Relaxed structures: P42/mnm MnF2(100) on Pm-3m SrTiO3(110)

4 cells of MnF2(100) on 3 of SrTiO3(110), with [001] along [1-11]; the film is strained by +2.7% and −1.2% in the plane and −0.9% along its normal. The learned potential PET-MAD placed the film on the substrate, for up to three pairs of terminations. DFT then relaxed up to 6 Å on each side of the interface, with the rest of the substrate held and the rest of the film rigid, and the same atoms of each slab alone.

The strained slab of P42/mnm MnF2(100) alone (64 F and 32 Mn atoms), relaxed in r2SCAN+rVV10:
96
Lattice="3.902 5.5182 0 -7.804 5.5182 0 0 0 32" pbc="T T F"
F -0.281 1.434 6.69
F -4.181 4.191 6.69
F 1.67 4.193 6.691
F -2.229 6.95 6.689
Mn 1.253 2.417 7.578
Mn -2.648 5.176 7.578
Mn 3.205 5.177 7.578
Mn -0.697 7.935 7.578
F -2.758 3.184 8.491
F -6.661 5.944 8.492
F -0.807 5.944 8.491
F -4.71 8.703 8.491
F 0.136 3.207 9.1
F -3.768 5.967 9.098
F 2.086 5.967 9.099
F -1.816 8.726 9.098
Mn -1.617 2.378 10.01
Mn -5.52 5.137 10.009
Mn 0.333 5.137 10.01
Mn -3.569 7.896 10.009
F -1.394 4.289 10.94
F -5.298 7.05 10.937
F 0.557 7.049 10.939
F -3.347 9.808 10.938
F -0.415 1.528 11.471
F -4.317 4.286 11.47
F 1.536 4.287 11.471
F -2.366 7.046 11.47
Mn 1.323 2.368 12.404
Mn -2.579 5.127 12.404
Mn 3.274 5.127 12.404
Mn -0.628 7.886 12.404
F -2.789 3.206 13.344
F -6.691 5.966 13.344
F -0.839 5.966 13.344
F -4.741 8.725 13.344
F 0.137 3.206 13.861
F -3.765 5.966 13.861
F 2.088 5.966 13.861
F -1.814 8.725 13.861
Mn -1.603 2.368 14.802
Mn -5.505 5.127 14.802
Mn 0.348 5.127 14.802
Mn -3.554 7.886 14.802
F -1.393 4.288 15.741
F -5.295 7.048 15.741
F 0.558 7.048 15.741
F -3.344 9.807 15.741
F -0.418 1.529 16.259
F -4.32 4.288 16.259
F 1.533 4.288 16.259
F -2.369 7.048 16.259
Mn 1.323 2.368 17.198
Mn -2.579 5.127 17.198
Mn 3.274 5.127 17.198
Mn -0.628 7.886 17.198
F -2.789 3.206 18.139
F -6.691 5.966 18.139
F -0.839 5.966 18.139
F -4.741 8.725 18.139
F 0.137 3.206 18.656
F -3.765 5.966 18.656
F 2.088 5.966 18.656
F -1.814 8.725 18.656
Mn -1.603 2.368 19.596
Mn -5.505 5.127 19.596
Mn 0.348 5.127 19.596
Mn -3.554 7.886 19.596
F -1.393 4.288 20.535
F -5.295 7.048 20.535
F 0.558 7.048 20.535
F -3.344 9.807 20.535
F -0.418 1.529 21.053
F -4.32 4.288 21.053
F 1.533 4.288 21.053
F -2.369 7.048 21.053
Mn 1.323 2.368 21.993
Mn -2.579 5.127 21.993
Mn 3.274 5.127 21.993
Mn -0.628 7.886 21.993
F -2.789 3.206 22.933
F -6.691 5.966 22.933
F -0.839 5.966 22.933
F -4.741 8.725 22.933
F 0.137 3.206 23.45
F -3.765 5.966 23.45
F 2.088 5.966 23.45
F -1.814 8.725 23.45
Mn -1.603 2.368 24.39
Mn -5.505 5.127 24.39
Mn 0.348 5.127 24.39
Mn -3.554 7.886 24.39
F -1.393 4.288 25.33
F -5.295 7.048 25.33
F 0.558 7.048 25.33
F -3.344 9.807 25.33
